Relaxed structures: Fm-3m PrH2(111) on P21/m Ta2Se3(10-1)

5 cells of PrH2(111) on 2 of Ta2Se3(10-1), with [1-21] along [010]; the film is strained by +1.2% and +0.6% in the plane and −0.2% along its normal. The learned potential PET-MAD placed the film on the substrate, for up to three pairs of terminations. DFT then relaxed up to 6 Å on each side of the interface, with the rest of the substrate held and the rest of the film rigid, and the same atoms of each slab alone.

The interface (40 H, 20 Pr, 24 Se and 16 Ta atoms), relaxed in r2SCAN+rVV10:
100
Lattice="-6.8299 0 0 -3.415 -9.912 0 0 0 35.84" pbc="T T F"
Se -7.68 -3.503 6.594
Se -4.264 -3.503 6.594
Se -5.971 -0.27 6.725
Se -2.556 -0.27 6.725
Se -5.971 -6.493 7.02
Se -2.556 -6.493 7.02
Ta -7.678 -8.327 7.542
Ta -4.263 -8.327 7.542
Ta -4.267 -1.62 8.309
Ta -0.852 -1.62 8.309
Ta -5.974 -4.104 8.419
Ta -2.559 -4.104 8.419
Ta -5.973 -7.296 9.558
Ta -2.557 -7.296 9.558
Se -7.679 -9.212 9.886
Se -4.264 -9.212 9.886
Se -5.974 -2.21 10.094
Se -2.559 -2.21 10.094
Se -7.679 -5.309 10.194
Se -4.264 -5.309 10.194
Se -2.57 -7.412 12.529
Se -5.973 -7.432 12.596
Se -4.288 -0.645 12.553
Se -0.868 -0.656 12.665
Se -5.954 -3.586 12.961
Se -2.587 -3.583 12.982
Ta -7.687 -5.442 13.28
Ta -4.265 -5.47 13.374
Ta -7.834 -8.721 14.276
Ta -4.138 -8.679 14.332
Ta -5.911 -1.233 14.415
Ta -2.674 -1.227 14.398
Ta -6.062 -4.488 15.372
Ta -2.47 -4.473 15.415
Se -7.675 -6.43 15.67
Se -4.257 -6.301 15.887
Se -0.852 -2.448 15.935
Se -6.04 -9.252 16.094
Se -4.267 -2.605 16.124
Se -9.39 -9.362 16.267
H -2.248 -4.6 17.488
H -5.576 -6.683 18.514
Pr -4.443 -4.661 18.512
Pr -4.407 -8.646 18.569
Pr -7.828 -6.6 18.594
H -2.098 -0.773 18.591
Pr -4.372 -0.719 18.558
Pr -0.983 -2.816 18.771
H -5.525 -2.691 19.007
H -8.945 -8.625 19.255
H -3.318 -6.592 19.341
H -6.636 -8.629 19.401
H -3.268 -2.723 19.41
H -6.715 -0.75 19.403
H -6.726 -4.783 19.462
H -4.408 -0.73 20.94
H -4.421 -8.645 20.954
H -7.819 -6.695 20.995
H -4.471 -4.686 20.964
H -0.991 -2.688 21.121
Pr -3.282 -6.625 21.814
Pr -3.287 -2.736 21.844
Pr -6.691 -8.662 21.856
Pr -6.735 -4.721 21.871
Pr -6.708 -0.706 21.871
H -8.978 -8.63 22.587
H -5.56 -6.681 22.588
H -2.177 -4.691 22.631
H -5.579 -2.709 22.593
H -2.154 -0.733 22.596
H -6.703 -8.649 24.173
H -3.288 -6.667 24.173
H -6.703 -4.685 24.173
H -3.288 -2.702 24.173
H -6.703 -0.72 24.173
Pr -8.985 -8.65 25.015
Pr -5.57 -6.668 25.015
Pr -2.155 -4.686 25.015
Pr -5.57 -2.703 25.015
Pr -2.155 -0.721 25.015
H -4.435 -8.648 25.875
H -7.85 -6.665 25.875
H -4.435 -4.683 25.875
H -1.02 -2.701 25.875
H -4.435 -0.718 25.875
H -8.991 -8.651 27.471
H -5.576 -6.668 27.471
H -2.161 -4.686 27.471
H -5.576 -2.704 27.471
H -2.161 -0.721 27.471
Pr -4.436 -8.651 28.221
Pr -7.851 -6.669 28.221
Pr -4.436 -4.686 28.221
Pr -1.021 -2.704 28.221
Pr -4.436 -0.722 28.221
H -6.717 -8.647 29.137
H -3.302 -6.665 29.137
H -6.717 -4.682 29.137
H -3.302 -2.7 29.137
H -6.717 -0.717 29.137

The strained slab of Fm-3m PrH2(111) alone (40 H and 20 Pr atoms), relaxed in r2SCAN+rVV10:
60
Lattice="-6.8299 0 0 -3.415 -9.912 0 0 0 25.6" pbc="T T F"
H -8.976 -8.639 7.201
H -5.561 -6.657 7.201
H -2.146 -4.674 7.201
H -5.561 -2.692 7.201
H -2.146 -0.71 7.201
Pr -4.426 -8.64 8.133
Pr -7.841 -6.657 8.133
Pr -4.426 -4.675 8.133
Pr -1.011 -2.692 8.133
Pr -4.426 -0.71 8.133
H -6.707 -8.639 8.798
H -3.292 -6.657 8.798
H -6.707 -4.675 8.798
H -3.292 -2.692 8.798
H -6.707 -0.71 8.798
H -4.426 -8.64 10.429
H -7.841 -6.658 10.429
H -4.426 -4.676 10.429
H -1.012 -2.693 10.429
H -4.426 -0.711 10.429
Pr -6.708 -8.64 11.225
Pr -3.293 -6.658 11.225
Pr -6.708 -4.676 11.225
Pr -3.293 -2.693 11.225
Pr -6.708 -0.711 11.225
H -8.987 -8.641 12.044
H -5.572 -6.659 12.044
H -2.158 -4.676 12.044
H -5.572 -2.694 12.044
H -2.158 -0.712 12.044
H -6.712 -8.638 13.597
H -3.297 -6.655 13.597
H -6.712 -4.673 13.597
H -3.297 -2.691 13.597
H -6.712 -0.708 13.597
Pr -8.994 -8.639 14.44
Pr -5.579 -6.656 14.44
Pr -2.164 -4.674 14.44
Pr -5.579 -2.692 14.44
Pr -2.164 -0.709 14.44
H -4.444 -8.636 15.299
H -7.859 -6.654 15.299
H -4.444 -4.671 15.299
H -1.029 -2.689 15.299
H -4.444 -0.706 15.299
H -9 -8.639 16.895
H -5.585 -6.657 16.895
H -2.17 -4.674 16.895
H -5.585 -2.692 16.895
H -2.17 -0.71 16.895
Pr -4.445 -8.639 17.645
Pr -7.86 -6.657 17.645
Pr -4.445 -4.675 17.645
Pr -1.03 -2.692 17.645
Pr -4.445 -0.71 17.645
H -6.726 -8.635 18.562
H -3.311 -6.653 18.562
H -6.726 -4.67 18.562
H -3.311 -2.688 18.562
H -6.726 -0.706 18.562
